Relaxed point defects in Ca2SeS (R3m)

Each is one defect in a periodic cell, named by the atoms that it adds and removes. Nearby atoms may have rearranged, and its site needn't be the most stable one. Unless it was free, the lattice is the bulk crystal's, which may come from another functional.

Se in place of one Ca atom (Ca41S21Se22, charge -2), relaxed in r2SCAN+rVV10:
84
Lattice="-8.147 -7.0555 0 2.0368 -10.5833 0 -4.0735 -2.3518 20.3572" pbc="T T T"
Ca -4.077 -14.096 0.003
Ca -2.028 -10.57 0
Ca -4.057 -7.049 -0.001
Se -6.118 -15.278 1.808
Se -0.003 -11.754 1.809
Se -4.082 -11.745 1.81
Se -6.117 -8.221 1.803
Se -2.034 -8.218 1.815
Se -4.073 -4.693 1.809
Se 0.003 -4.691 1.804
Ca -4.085 -14.101 3.58
Ca -6.118 -10.568 3.58
Ca -2.05 -10.57 3.585
Ca -8.161 -7.044 3.581
Ca -4.085 -7.049 3.586
Ca -0.01 -7.04 3.581
Ca -2.047 -3.514 3.582
Se -6.131 -12.923 5.356
Se -2.054 -12.921 5.361
Se -8.167 -9.399 5.359
Se -4.09 -9.396 5.371
Se -0.022 -9.389 5.357
Se -6.125 -5.875 5.359
Se -2.062 -5.858 5.362
Ca -8.204 -14.074 7.171
Ca -4.095 -14.117 7.152
Ca -6.146 -10.583 7.176
Ca -2.051 -10.564 7.179
Ca -8.18 -7.048 7.162
Ca -4.083 -7.038 7.19
Ca -2.063 -3.504 7.192
Se -6.189 -15.251 8.822
Se -4.087 -11.8 8.838
Se -6.126 -8.211 8.835
Se -8.196 -11.746 8.896
Se -0.023 -11.733 8.876
Se -2.057 -8.212 8.901
Se -4.097 -4.68 8.879
Ca -4.087 -9.551 10.575
Ca -8.099 -9.343 10.639
Ca -6.255 -5.738 10.589
Ca -8.171 -16.454 10.652
Ca -2.029 -12.983 10.72
Ca -6.162 -12.905 10.656
Ca -2.134 -5.839 10.835
S -4.391 -7.204 11.811
S -10.044 -10.43 12.149
S -4.171 -14.043 12.172
S -2.039 -10.588 12.248
S -8.136 -14.137 12.259
S -6.109 -10.575 12.272
S -8.173 -7.002 12.258
Se -3.456 -6.112 13.657
Ca -6.034 -15.269 13.897
Ca -4.047 -11.821 13.885
Ca -8.221 -11.745 13.869
Ca -10.183 -8.284 13.894
Ca -6.038 -8.114 13.892
Ca -1.91 -8.34 13.963
S -6.097 -12.92 15.515
S -8.123 -9.401 15.511
S -4.066 -9.438 15.517
S -8.105 -16.481 15.561
S -2.019 -12.84 15.568
S -6.286 -5.906 15.646
S -9.962 -12.905 15.749
Ca -4.023 -14.117 17.046
Ca -4.067 -6.983 16.966
Ca -6.103 -10.582 17.102
Ca -2.036 -10.579 17.133
Ca -10.202 -10.535 17.09
Ca -8.052 -14.139 17.177
Ca -8.165 -7.082 17.164
S -10.181 -15.277 18.77
S -6.083 -15.283 18.822
S -4.078 -11.756 18.779
S -8.12 -11.734 18.794
S -10.185 -8.228 18.815
S -6.087 -8.237 18.765
S -4.068 -4.691 18.756
Ca -10.179 -12.923 20.325
Ca -2.047 -12.933 20.348
Ca -4.067 -9.392 20.335
Ca -6.088 -5.884 20.338

Se in place of one Ca atom (Ca41S21Se22, charge -4), loosely relaxed in r2SCAN+rVV10:
84
Lattice="-8.147 -7.0555 0 2.0368 -10.5833 0 -4.0735 -2.3518 20.3572" pbc="T T T"
Ca -6.097 -10.673 0.012
Ca -2.062 -10.586 0.005
Ca -6.114 -17.472 0.906
Se -6.105 -14.67 1.29
Se -0.227 -11.962 1.637
Se -5.901 -8.415 1.711
Se -4.014 -11.779 1.828
Se -1.984 -8.243 1.76
Se -4.102 -4.8 1.763
Se -0.061 -4.701 1.767
Ca -4.325 -14.538 3.545
Se -6.279 -16.819 3.626
Ca -6.124 -10.645 3.575
Ca -1.839 -10.605 3.612
Ca 0.191 -7.373 3.575
Ca -4.1 -7.132 3.618
Ca -2.045 -3.54 3.575
Se -6.073 -13.012 5.43
Se -2.036 -12.932 5.397
Se -8.149 -9.626 5.425
Se -4.141 -9.49 5.401
Se -1.978 -5.894 5.351
Se -5.678 -5.802 5.654
Se -0.518 -9.199 5.755
Ca -8.201 -6.929 6.358
Ca -2.049 -3.554 7.137
Ca -4.021 -14.115 7.192
Ca -8.163 -14.032 7.233
Ca -6.146 -10.593 7.17
Ca -3.922 -7.156 7.219
Ca -2.153 -10.671 7.277
Se -6.101 -15.312 8.899
Se 0.009 -11.771 8.903
Se -6.103 -8.242 8.905
Se -8.164 -11.75 9
Se -4.129 -11.79 9.007
Se -4.028 -4.719 8.998
Se -2.027 -8.244 9.08
Ca -8.105 -16.499 10.605
Ca -6.133 -12.988 10.647
Ca -2.006 -12.936 10.633
Ca -8.14 -9.37 10.594
Ca -6.119 -5.906 10.581
Ca -4.111 -9.399 10.659
Ca -2.037 -5.882 10.693
S -8.14 -14.131 12.298
S -4.068 -14.123 12.271
S -10.17 -10.57 12.291
S -6.122 -10.595 12.281
S -2.031 -10.593 12.283
S -8.137 -7.062 12.278
S -4.09 -7.052 12.305
Ca -6.098 -15.293 13.881
Ca -8.145 -11.757 13.882
Ca -4.066 -11.763 13.876
Ca -10.183 -8.235 13.888
Ca -6.112 -8.24 13.889
Ca -2.04 -8.242 13.885
Ca -4.076 -4.693 13.882
S -10.184 -12.91 15.448
S -8.153 -16.472 15.461
S -6.089 -12.94 15.458
S -2.03 -12.927 15.495
S -8.154 -9.416 15.478
S -4.07 -9.418 15.473
S -6.112 -5.869 15.468
Ca -8.142 -14.096 17.067
Ca -6.105 -10.608 17.105
Ca -8.176 -7.057 17.094
Ca -4.069 -7.027 17.093
Ca -4.014 -14.08 17.184
Ca -10.213 -10.571 17.195
Ca -2.033 -10.61 17.209
S -10.168 -15.225 18.548
S -6.08 -15.261 18.602
S -6.164 -8.223 18.623
S -8.139 -11.783 18.66
S -4.118 -11.734 18.707
S -10.14 -8.219 18.715
S -4.061 -4.75 18.71
Ca -4.19 -9.321 20.239
Ca -7.998 -16.365 20.265
Ca -8.157 -9.454 20.349
Ca -6.104 -5.919 20.313

Se in place of one Ca atom (Ca41S21Se22, charge -1, atomic moments summing to 0.6 μB), relaxed in r2SCAN+rVV10:
84
Lattice="-8.147 -7.0555 0 2.0368 -10.5833 0 -4.0735 -2.3518 20.3572" pbc="T T T"
Ca -4.079 -14.096 0.009
Ca -2.038 -10.571 -0.001
Ca -4.075 -7.049 0.004
Ca -2.032 -3.529 -0.001
Se -6.12 -15.278 1.806
Se -0.007 -11.752 1.804
Se -4.085 -11.747 1.805
Se -6.122 -8.222 1.801
Se -2.041 -8.221 1.806
Se -4.079 -4.695 1.808
Se 0.002 -4.692 1.801
Ca -4.086 -14.106 3.583
Ca -6.119 -10.572 3.584
Ca -2.049 -10.574 3.583
Ca -4.084 -7.05 3.585
Ca -8.16 -7.047 3.584
Ca -0.01 -7.045 3.581
Ca -2.046 -3.52 3.585
Se -6.124 -12.931 5.365
Se -2.053 -12.93 5.367
Se -8.163 -9.402 5.37
Se -4.084 -9.4 5.372
Se -0.017 -9.398 5.367
Se -6.123 -5.879 5.367
Se -2.054 -5.869 5.37
Ca -8.178 -14.093 7.163
Ca -4.089 -14.123 7.159
Ca -6.127 -10.582 7.164
Ca -2.047 -10.576 7.17
Ca -8.168 -7.057 7.165
Ca -4.082 -7.049 7.176
Ca -2.061 -3.517 7.179
Se -6.163 -15.276 8.85
Se -4.081 -11.788 8.859
Se -0.019 -11.754 8.889
Se -8.173 -11.749 8.89
Se -6.108 -8.214 8.88
Se -2.051 -8.219 8.902
Se -4.087 -4.707 8.903
Ca -8.161 -16.47 10.642
Ca -6.136 -12.929 10.644
Ca -4.076 -9.515 10.588
Ca -8.11 -9.364 10.627
Ca -6.212 -5.781 10.625
Ca -2.052 -12.98 10.701
Ca -2.047 -5.858 10.72
S -4.296 -7.183 12.033
S -4.157 -14.06 12.189
S -2.043 -10.585 12.249
S -10.078 -10.469 12.172
S -8.128 -14.142 12.253
S -6.107 -10.576 12.259
S -8.177 -7.035 12.255
Se -3.293 -5.762 13.611
Ca -6.031 -15.285 13.889
Ca -8.171 -11.759 13.857
Ca -4.049 -11.815 13.886
Ca -10.212 -8.264 13.9
Ca -1.953 -8.291 13.894
Ca -6.167 -8.201 13.919
S -8.135 -16.456 15.52
S -6.11 -12.925 15.506
S -8.168 -9.427 15.517
S -4.074 -9.364 15.477
S -2.029 -12.834 15.558
S -6.231 -5.939 15.592
S -10.042 -12.915 15.719
Ca -4.025 -14.125 17.039
Ca -6.106 -10.579 17.102
Ca -2.054 -10.564 17.121
Ca -10.236 -10.517 17.117
Ca -8.166 -7.066 17.144
Ca -4.117 -7.011 17.079
Ca -8.063 -14.145 17.172
S -10.188 -15.271 18.759
S -6.089 -15.283 18.789
S -4.091 -11.751 18.758
S -8.138 -11.737 18.758
S -10.192 -8.212 18.79
S -6.108 -8.242 18.766
S -4.084 -4.688 18.763
Ca -10.182 -12.919 20.337
Ca -4.073 -9.398 20.35
Ca -2.055 -12.92 20.353

Ca in place of one S atom (Ca43S20Se21, charge +2), loosely relaxed in r2SCAN+rVV10:
84
Lattice="-8.147 -7.0555 0 2.0368 -10.5833 0 -4.0735 -2.3518 20.3572" pbc="T T T"
Ca -0.004 -2.35 0.668
Se -6.139 -15.176 1.811
Se -3.96 -11.793 1.815
Se -0.043 -11.708 1.775
Se -6.052 -8.218 1.768
Se -2.043 -8.228 1.758
Se -4.161 -4.773 1.817
Se -0.011 -4.761 1.776
Ca -4.077 -14.113 3.641
Ca -6.053 -10.623 3.644
Ca -2.044 -10.537 3.639
Ca -4.039 -7.068 3.634
Ca -0.03 -7.083 3.635
Ca -8.132 -6.982 3.643
Ca -2.103 -3.552 3.641
Se -8.149 -9.406 5.298
Se -6.122 -12.944 5.364
Se -2.041 -12.921 5.361
Se -4.074 -9.406 5.372
Se 0.003 -9.408 5.373
Se -6.095 -5.885 5.366
Se -2.037 -5.879 5.371
Ca -8.144 -14.11 7.197
Ca -4.074 -14.112 7.187
Ca -6.122 -10.582 7.178
Ca -2.037 -10.587 7.195
Ca -8.138 -7.065 7.181
Ca -4.075 -7.056 7.196
Ca -2.029 -3.514 7.181
Se -6.108 -15.292 8.882
Se -8.146 -11.754 8.881
Se -4.081 -11.756 8.88
Se 0.008 -11.755 8.883
Se -6.113 -8.236 8.882
Se -2.036 -8.232 8.885
Se -4.069 -4.699 8.877
Ca -8.145 -16.461 10.619
Ca -6.109 -12.937 10.616
Ca -2.034 -12.933 10.61
Ca -8.147 -9.41 10.619
Ca -4.077 -9.405 10.617
Ca -6.106 -5.878 10.611
Ca -2.038 -5.876 10.612
S -8.149 -14.106 12.231
S -4.065 -14.11 12.228
S -6.11 -10.585 12.233
S -2.041 -10.585 12.231
S -8.142 -7.057 12.229
S -4.076 -7.048 12.229
S -2.04 -3.532 12.231
Ca -6.098 -15.286 13.805
Ca -8.15 -11.76 13.819
Ca -4.072 -11.762 13.819
Ca -10.188 -8.24 13.807
Ca -6.11 -8.227 13.816
Ca -2.045 -8.22 13.807
Ca -4.073 -4.702 13.834
S -8.149 -16.461 15.426
S -6.095 -12.95 15.46
S -2.036 -12.953 15.496
S -10.202 -12.926 15.496
S -8.167 -9.416 15.46
S -4.072 -9.385 15.46
S -6.094 -5.868 15.499
Ca -8.143 -14.124 16.983
Ca -6.11 -10.585 16.991
Ca -2.029 -10.569 16.983
Ca -8.167 -7.052 16.98
Ca -4.079 -14.105 17.074
Ca -10.18 -10.582 17.073
Ca -4.074 -7.058 17.074
S -10.171 -15.351 18.686
S -6.175 -15.27 18.682
S -8.091 -11.77 18.666
S -4.091 -11.696 18.663
S -6.159 -8.277 18.662
S -10.133 -8.194 18.685
Ca -10.183 -19.501 20.233
Ca -9.765 -13.185 20.23
Ca -6.538 -6.123 20.226
Ca -8.15 -16.467 20.329
Ca -6.053 -12.898 20.284
Ca -8.148 -9.474 20.289
Ca -4.134 -9.375 20.288

Ca in place of one S atom (Ca43S20Se21, charge +4), relaxed in r2SCAN+rVV10:
84
Lattice="-8.147 -7.0555 0 2.0368 -10.5833 0 -4.0735 -2.3518 20.3572" pbc="T T T"
Ca -4.073 -14.109 0.088
Ca -2.003 -10.569 0.096
Ca -4.076 -7.092 0.096
Ca -0.031 -7.036 0.093
Ca -6.104 -17.407 0.212
Ca -5.905 -10.706 0.212
Ca -2.248 -3.643 0.209
Se 0.06 -11.786 1.729
Se -6.159 -8.268 1.731
Se -0.006 -4.639 1.723
Se -2.036 -8.23 1.811
Se -6.121 -15.193 1.86
Se -3.986 -11.798 1.864
Se -4.151 -4.755 1.863
Ca -4.074 -14.112 3.702
Ca -6.114 -10.586 3.674
Ca -1.997 -10.575 3.657
Ca -8.142 -7.056 3.674
Ca -4.084 -7.09 3.657
Ca -0.026 -7.026 3.658
Ca -2.037 -3.522 3.674
Se -6.123 -12.93 5.394
Se -2.026 -12.929 5.394
Se -8.148 -9.407 5.387
Se -4.07 -9.422 5.382
Se 0.01 -9.398 5.383
Se -6.11 -5.895 5.394
Se -2.051 -5.876 5.383
Ca -8.151 -14.107 7.18
Ca -4.075 -14.116 7.187
Ca -6.11 -10.584 7.186
Ca -2.035 -10.581 7.179
Ca -8.147 -7.056 7.187
Ca -4.072 -7.061 7.18
Ca -2.038 -3.526 7.187
Se -6.113 -15.29 8.907
Se -8.152 -11.753 8.908
Se -4.075 -11.766 8.906
Se -0.003 -11.755 8.908
Se -6.103 -8.232 8.908
Se -2.032 -8.23 8.907
Se -4.074 -4.705 8.909
Ca -8.147 -16.462 10.584
Ca -6.125 -12.945 10.57
Ca -2.04 -12.934 10.579
Ca -8.149 -9.39 10.57
Ca -4.058 -9.414 10.569
Ca -6.108 -5.883 10.577
Ca -2.037 -5.874 10.579
S -6.11 -10.584 12.208
S -4.093 -14.155 12.278
S -8.184 -14.097 12.273
S -2.031 -10.619 12.276
S -4.025 -7.052 12.281
S -8.116 -7.032 12.275
S -2.064 -3.489 12.279
Ca -4.124 -11.819 13.703
Ca -8.173 -11.687 13.708
Ca -6.034 -8.246 13.705
Ca -4.073 -4.702 13.739
Ca -6.183 -15.272 13.789
Ca -2.011 -8.297 13.793
Ca -10.137 -8.174 13.788
S -6.351 -12.848 15.39
S -4.024 -9.665 15.39
S -7.948 -9.25 15.384
S -8.142 -16.466 15.529
S -2.02 -13.12 15.745
S -10.353 -12.856 15.736
S -5.959 -5.772 15.737
Ca -4.606 -13.804 16.983
Ca -9.648 -10.267 16.985
Ca -4.074 -7.675 16.979
Ca -8.252 -14.128 17.146
Ca -1.973 -10.661 17.149
Ca -6.11 -10.585 17.112
Ca -8.109 -6.962 17.145
Ca -4.07 -4.71 17.256
S -8.18 -11.76 18.745
S -4.059 -11.788 18.747
S -6.095 -8.201 18.741
S -10.225 -15.28 18.766
S -6.089 -15.254 18.764
S -10.169 -8.268 18.771

Ca in place of one S atom (Ca43S20Se21, charge +3, atomic moments summing to 0.2 μB), loosely relaxed in r2SCAN+rVV10:
84
Lattice="-8.147 -7.0555 0 2.0368 -10.5833 0 -4.0735 -2.3518 20.3572" pbc="T T T"
Ca -0.002 -2.354 0.638
Se -0.023 -11.716 1.739
Se -6.059 -8.232 1.736
Se -0.016 -4.748 1.742
Se -6.143 -15.131 1.834
Se -3.922 -11.815 1.839
Se -2.041 -8.227 1.752
Se -4.199 -4.797 1.841
Ca -4.075 -14.111 3.678
Ca -6.047 -10.63 3.67
Ca -2.033 -10.533 3.654
Ca -4.038 -7.081 3.651
Ca -0.044 -7.075 3.655
Ca -8.131 -6.976 3.669
Ca -2.111 -3.553 3.667
Se -8.148 -9.407 5.286
Se -6.129 -12.944 5.368
Se -2.035 -12.915 5.368
Se -4.075 -9.408 5.374
Se 0.004 -9.408 5.374
Se -6.093 -5.891 5.369
Se -2.042 -5.877 5.372
Ca -8.147 -14.109 7.205
Ca -4.074 -14.112 7.199
Ca -6.124 -10.584 7.19
Ca -2.04 -10.585 7.205
Ca -8.137 -7.066 7.192
Ca -4.076 -7.055 7.206
Ca -2.029 -3.516 7.191
Se -6.111 -15.292 8.882
Se -8.149 -11.755 8.883
Se -4.081 -11.756 8.882
Se 0.006 -11.755 8.883
Se -6.113 -8.238 8.884
Se -2.036 -8.231 8.886
Se -4.069 -4.697 8.879
Ca -8.146 -16.461 10.61
Ca -6.109 -12.937 10.606
Ca -2.038 -12.934 10.603
Ca -8.149 -9.409 10.61
Ca -4.074 -9.404 10.608
Ca -6.106 -5.877 10.602
Ca -2.041 -5.875 10.605
S -8.15 -14.104 12.229
S -4.069 -14.115 12.231
S -6.11 -10.584 12.226
S -2.04 -10.587 12.231
S -8.141 -7.055 12.229
S -4.074 -7.047 12.231
S -2.044 -3.528 12.231
Ca -6.11 -15.29 13.786
Ca -8.153 -11.755 13.788
Ca -4.074 -11.766 13.789
Ca -10.188 -8.23 13.786
Ca -6.106 -8.227 13.788
Ca -2.036 -8.224 13.783
Ca -4.073 -4.701 13.815
S -8.151 -16.461 15.438
S -6.124 -12.936 15.446
S -8.141 -9.397 15.446
S -4.066 -9.416 15.445
S -2.035 -12.968 15.514
S -10.216 -12.921 15.513
S -6.081 -5.859 15.512
Ca -8.157 -14.124 16.983
Ca -4.153 -14.064 16.987
Ca -6.108 -10.583 16.984
Ca -2.021 -10.583 16.983
Ca -10.105 -10.537 16.987
Ca -4.077 -7.145 16.989
Ca -8.157 -7.037 16.978
S -10.188 -15.323 18.692
S -6.141 -15.267 18.691
S -8.122 -11.767 18.669
S -4.076 -11.733 18.67
S -10.146 -8.218 18.691
S -6.137 -8.247 18.666
Ca -10.176 -19.442 20.309
Ca -8.149 -16.463 20.334
Ca -9.705 -13.216 20.31
Ca -6.056 -12.892 20.293
Ca -8.139 -9.474 20.294
Ca -4.139 -9.381 20.29
Ca -6.594 -6.155 20.308

Ca in place of one S atom (Ca43S20Se21, charge +1, atomic moments summing to 0.3 μB), relaxed in r2SCAN+rVV10:
84
Lattice="-8.147 -7.0555 0 2.0368 -10.5833 0 -4.0735 -2.3518 20.3572" pbc="T T T"
Ca 0.014 -2.35 0.472
Se -0.015 -11.744 1.746
Se -6.131 -15.173 1.818
Se -3.966 -11.783 1.813
Se -6.086 -8.24 1.824
Se -2.041 -8.226 1.755
Se -4.179 -4.786 1.83
Se -0.009 -4.725 1.782
Ca -4.077 -14.106 3.625
Ca -6.07 -10.613 3.614
Ca -2.026 -10.548 3.603
Ca -4.049 -7.082 3.614
Ca -0.031 -7.065 3.605
Ca -8.133 -7.008 3.602
Ca -2.079 -3.549 3.597
Se -8.152 -9.408 5.322
Se -6.122 -12.942 5.362
Se -2.031 -12.925 5.352
Se -4.069 -9.415 5.368
Se 0.005 -9.408 5.36
Se -6.102 -5.884 5.364
Se -2.038 -5.878 5.364
Ca -8.148 -14.114 7.176
Ca -4.071 -14.11 7.17
Ca -6.12 -10.583 7.168
Ca -2.036 -10.587 7.175
Ca -8.142 -7.062 7.166
Ca -4.072 -7.054 7.177
Ca -2.032 -3.519 7.165
Se -6.109 -15.288 8.881
Se -8.148 -11.759 8.879
Se -4.077 -11.757 8.881
Se 0.005 -11.757 8.883
Se -6.11 -8.233 8.882
Se -2.037 -8.235 8.884
Se -4.071 -4.698 8.879
Ca -8.146 -16.46 10.626
Ca -6.11 -12.933 10.624
Ca -2.036 -12.931 10.62
Ca -8.147 -9.412 10.623
Ca -4.076 -9.407 10.626
Ca -6.108 -5.877 10.62
Ca -2.04 -5.877 10.617
S -8.153 -14.103 12.236
S -4.064 -14.109 12.234
S -6.112 -10.583 12.242
S -2.04 -10.583 12.237
S -8.144 -7.059 12.232
S -4.077 -7.047 12.234
S -2.042 -3.533 12.233
Ca -6.097 -15.286 13.823
Ca -8.161 -11.757 13.849
Ca -4.069 -11.762 13.843
Ca -10.187 -8.245 13.835
Ca -6.111 -8.226 13.844
Ca -2.051 -8.215 13.836
Ca -4.07 -4.701 13.862
S -8.147 -16.458 15.418
S -6.099 -12.95 15.451
S -10.207 -12.926 15.517
S -2.034 -12.949 15.501
S -8.166 -9.415 15.459
S -4.075 -9.387 15.463
S -6.098 -5.865 15.501
Ca -8.135 -14.131 17.005
Ca -6.109 -10.59 17.01
Ca -2.026 -10.556 17.001
Ca -8.167 -7.054 17.003
Ca -4.078 -14.1 17.097
Ca -10.181 -10.574 17.148
Ca -4.098 -7.061 17.131
S -10.158 -15.346 18.68
S -6.154 -15.28 18.685
S -8.042 -11.799 18.654
S -4.077 -11.684 18.664
S -6.208 -8.319 18.66
S -10.138 -8.128 18.672
Ca -10.145 -19.502 20.227
Ca -9.776 -13.148 20.211
Ca -8.149 -16.438 20.331
Ca -6.04 -12.908 20.285
Ca -8.215 -9.502 20.286
Ca -4.127 -9.344 20.286
Ca -6.53 -6.169 20.251

Ca in place of one S atom (Ca43S20Se21, charge -1, atomic moments summing to 0.3 μB), loosely relaxed in r2SCAN+rVV10:
84
Lattice="-8.147 -7.0555 0 2.0368 -10.5833 0 -4.0735 -2.3518 20.3572" pbc="T T T"
Ca -4.082 -14.12 0.027
Ca -2.044 -10.576 0.036
Ca -4.057 -7.062 0.035
Ca -0.021 -7.075 0.044
Se -6.114 -15.301 1.806
Se -4.08 -11.761 1.809
Se 0.002 -11.761 1.794
Se -6.118 -8.236 1.787
Se -2.04 -8.237 1.838
Se -4.072 -4.704 1.81
Se -0.003 -4.696 1.785
Ca -4.073 -14.117 3.595
Ca -6.113 -10.584 3.581
Ca -2.037 -10.596 3.599
Ca -8.151 -7.06 3.583
Ca -4.079 -7.056 3.599
Ca 0.002 -7.051 3.598
Ca -2.033 -3.53 3.577
Se -6.109 -12.937 5.384
Se -2.034 -12.941 5.385
Se -8.147 -9.41 5.382
Se -4.076 -9.408 5.386
Se -0.001 -9.412 5.385
Se -6.112 -5.884 5.385
Se -2.034 -5.876 5.387
Ca -8.145 -14.114 7.186
Ca -4.069 -14.115 7.186
Ca -6.106 -10.584 7.184
Ca -2.035 -10.583 7.186
Ca -8.145 -7.053 7.186
Ca -4.067 -7.052 7.188
Ca -2.035 -3.523 7.188
Se -6.111 -15.283 8.92
Se -8.146 -11.756 8.914
Se -4.073 -11.764 8.917
Se 0.003 -11.753 8.922
Se -6.106 -8.23 8.916
Se -2.034 -8.235 8.919
Se -4.073 -4.702 8.927
Ca -8.141 -16.457 10.674
Ca -6.116 -12.93 10.666
Ca -2.035 -12.921 10.658
Ca -8.135 -9.399 10.662
Ca -4.062 -9.414 10.662
Ca -6.114 -5.884 10.659
Ca -2.02 -5.88 10.652
S -8.159 -14.102 12.285
S -4.089 -14.122 12.261
S -10.188 -10.564 12.26
S -6.106 -10.576 12.256
S -2.033 -10.59 12.285
S -4.048 -7.057 12.259
S -8.136 -7.047 12.278
Ca -8.174 -11.717 13.85
Ca -6.051 -8.209 13.848
Ca -4.066 -4.697 13.779
Ca -6.129 -15.292 13.891
Ca -4.087 -11.813 13.855
Ca -10.169 -8.209 13.884
Ca -2.025 -8.238 13.893
S -6.253 -12.897 15.439
S -4.044 -9.542 15.432
S -8.03 -9.302 15.43
S -8.149 -16.469 15.524
S -2.033 -13.011 15.573
S -10.257 -12.889 15.564
S -6.045 -5.817 15.57
Ca -8.256 -14.1 17.145
Ca -4.495 -13.895 17.137
Ca -2.001 -10.667 17.139
Ca -6.119 -10.589 17.099
Ca -9.77 -10.353 17.108
Ca -4.073 -7.532 17.139
Ca -8.096 -6.978 17.145
Ca -4.061 -4.692 17.139
S -10.191 -15.379 18.787
S -6.22 -15.253 18.774
S -8.069 -11.75 18.769
S -4.103 -11.712 18.765
S -6.137 -8.292 18.768
S -10.102 -8.195 18.776
Ca -10.173 -12.941 20.321
Ca -6.138 -5.869 20.314
Ca -4.079 -2.359 20.322

Ca in place of one Se atom (Ca43S21Se20, charge +2), loosely relaxed in r2SCAN+rVV10:
84
Lattice="-8.147 -7.0555 0 2.0368 -10.5833 0 -4.0735 -2.3518 20.3572" pbc="T T T"
Se -6.117 -15.159 1.729
Se -3.985 -11.825 1.703
Se -0.035 -11.76 1.754
Se -2.05 -8.261 1.793
Se -4.047 -4.716 1.791
Se -0.04 -4.717 1.754
Se -6.232 -8.294 2.102
Ca -6.437 -17.312 3.398
Ca -5.998 -11.023 3.379
Ca -4.005 -14.16 3.546
Ca -2.061 -10.624 3.55
Ca -3.976 -7.01 3.543
Ca -0.083 -7.01 3.572
Ca -1.989 -3.476 3.586
Ca -6.702 -8.582 5.114
Se -6.096 -13.042 5.387
Se -2.027 -12.954 5.375
Se -4.129 -9.488 5.377
Se -0.123 -9.367 5.395
Se -6.196 -5.901 5.379
Se -2.059 -5.827 5.386
Ca -8.207 -14.09 7.209
Ca -4.046 -14.134 7.222
Ca -2.066 -10.629 7.223
Ca -4.03 -7.033 7.226
Ca -1.997 -3.486 7.183
Ca -8.372 -6.889 7.349
Ca -6.078 -10.856 7.356
Se -6.191 -8.271 8.719
Se -2.063 -8.258 8.909
Se -4.057 -4.709 8.904
Se -6.14 -15.218 8.953
Se -8.194 -11.789 8.955
Se -4.044 -11.817 8.974
Se -0.058 -11.77 8.955
Ca -8.185 -16.461 10.711
Ca -2.043 -12.971 10.726
Ca -6.133 -12.939 10.741
Ca -8.17 -9.414 10.667
Ca -4.104 -9.413 10.663
Ca -6.126 -5.895 10.652
Ca -2.062 -5.903 10.699
S -8.157 -7.067 12.247
S -4.11 -7.075 12.245
S -8.171 -14.122 12.288
S -4.091 -14.138 12.278
S -10.19 -10.598 12.276
S -6.13 -10.572 12.258
S -2.067 -10.589 12.271
Ca -6.124 -15.303 13.9
Ca -8.165 -11.766 13.901
Ca -4.09 -11.764 13.897
Ca -10.198 -8.239 13.894
Ca -6.128 -8.237 13.894
Ca -2.063 -8.243 13.898
Ca -4.087 -4.721 13.896
S -8.162 -16.474 15.504
S -10.201 -12.946 15.506
S -6.124 -12.94 15.503
S -2.048 -12.944 15.5
S -8.161 -9.415 15.501
S -4.091 -9.414 15.507
S -6.12 -5.89 15.505
Ca -8.159 -14.116 17.097
Ca -4.08 -14.117 17.093
Ca -10.195 -10.591 17.095
Ca -6.126 -10.588 17.099
Ca -2.047 -10.591 17.099
Ca -8.158 -7.067 17.095
Ca -4.089 -7.064 17.104
S -10.193 -15.284 18.729
S -6.109 -15.292 18.711
S -4.07 -11.764 18.731
S -6.141 -8.244 18.74
S -8.173 -11.753 18.762
S -10.189 -8.267 18.761
S -4.073 -4.7 18.756
Ca -8.127 -16.479 20.267
Ca -10.2 -12.943 20.301
Ca -6.099 -12.932 20.279
Ca -2.046 -12.941 20.313
Ca -8.153 -9.417 20.343
Ca -4.102 -9.404 20.292
Ca -6.131 -5.884 20.299

Ca in place of one Se atom (Ca43S21Se20, charge +4), loosely relaxed in r2SCAN+rVV10:
84
Lattice="-8.147 -7.0555 0 2.0368 -10.5833 0 -4.0735 -2.3518 20.3572" pbc="T T T"
Se -6.124 -15.109 1.7
Se -3.942 -11.84 1.669
Se -4.133 -4.779 1.74
Se -0.005 -11.772 1.792
Se -2.067 -8.261 1.796
Se -0.048 -4.69 1.8
Se -6.34 -8.357 2.351
Ca -6.386 -17.232 3.344
Ca -5.913 -11.018 3.323
Ca -2.194 -3.591 3.419
Ca -4.027 -14.131 3.514
Ca -2.035 -10.629 3.522
Ca -3.984 -7.038 3.529
Ca -0.081 -7.008 3.538
Ca -6.604 -8.525 5.327
Se -6.144 -12.955 5.389
Se -1.975 -12.965 5.374
Se -4.105 -9.522 5.387
Se -0.068 -9.437 5.39
Se -6.24 -5.854 5.39
Se -2.029 -5.788 5.379
Ca -8.216 -14.08 7.215
Ca -4.045 -14.12 7.242
Ca -2.037 -10.635 7.234
Ca -3.998 -7.039 7.233
Ca -2.195 -3.595 7.336
Ca -6.352 -17.278 7.433
Ca -5.928 -10.963 7.449
Se -6.294 -8.33 8.46
Se -8.196 -11.756 8.894
Se -0.018 -11.783 8.907
Se -2.06 -8.262 8.899
Se -6.143 -15.118 9.002
Se -3.955 -11.844 9.033
Se -4.135 -4.77 8.961
Ca -8.185 -16.453 10.743
Ca -8.169 -9.418 10.675
Ca -4.059 -9.426 10.707
Ca -6.161 -5.867 10.726
Ca -2.049 -5.915 10.727
Ca -2.008 -12.98 10.788
Ca -6.128 -12.906 10.803
S -6.122 -10.545 12.236
S -8.163 -7.076 12.229
S -4.12 -7.079 12.22
S -8.169 -14.115 12.286
S -4.087 -14.13 12.292
S -10.165 -10.608 12.266
S -2.049 -10.589 12.274
Ca -6.127 -15.303 13.916
Ca -8.16 -11.761 13.914
Ca -4.083 -11.759 13.912
Ca -10.19 -8.247 13.911
Ca -6.129 -8.238 13.901
Ca -2.061 -8.239 13.911
Ca -4.082 -4.722 13.908
S -8.165 -16.478 15.497
S -10.199 -12.945 15.498
S -6.122 -12.937 15.493
S -2.047 -12.946 15.495
S -8.157 -9.415 15.5
S -4.091 -9.414 15.498
S -6.119 -5.892 15.494
Ca -8.156 -14.118 17.076
Ca -4.082 -14.119 17.073
Ca -10.195 -10.594 17.082
Ca -6.122 -10.592 17.08
Ca -2.05 -10.593 17.08
Ca -8.162 -7.063 17.074
Ca -4.088 -7.061 17.078
S -10.204 -15.283 18.716
S -6.106 -15.291 18.705
S -4.069 -11.761 18.729
S -6.137 -8.235 18.725
S -8.177 -11.766 18.766
S -10.192 -8.283 18.76
S -4.069 -4.697 18.762
Ca -8.14 -16.479 20.205
Ca -6.085 -12.933 20.249
Ca -6.129 -5.877 20.249
Ca -10.207 -12.975 20.256
Ca -2.066 -12.928 20.269
Ca -8.118 -9.421 20.262
Ca -4.114 -9.391 20.261
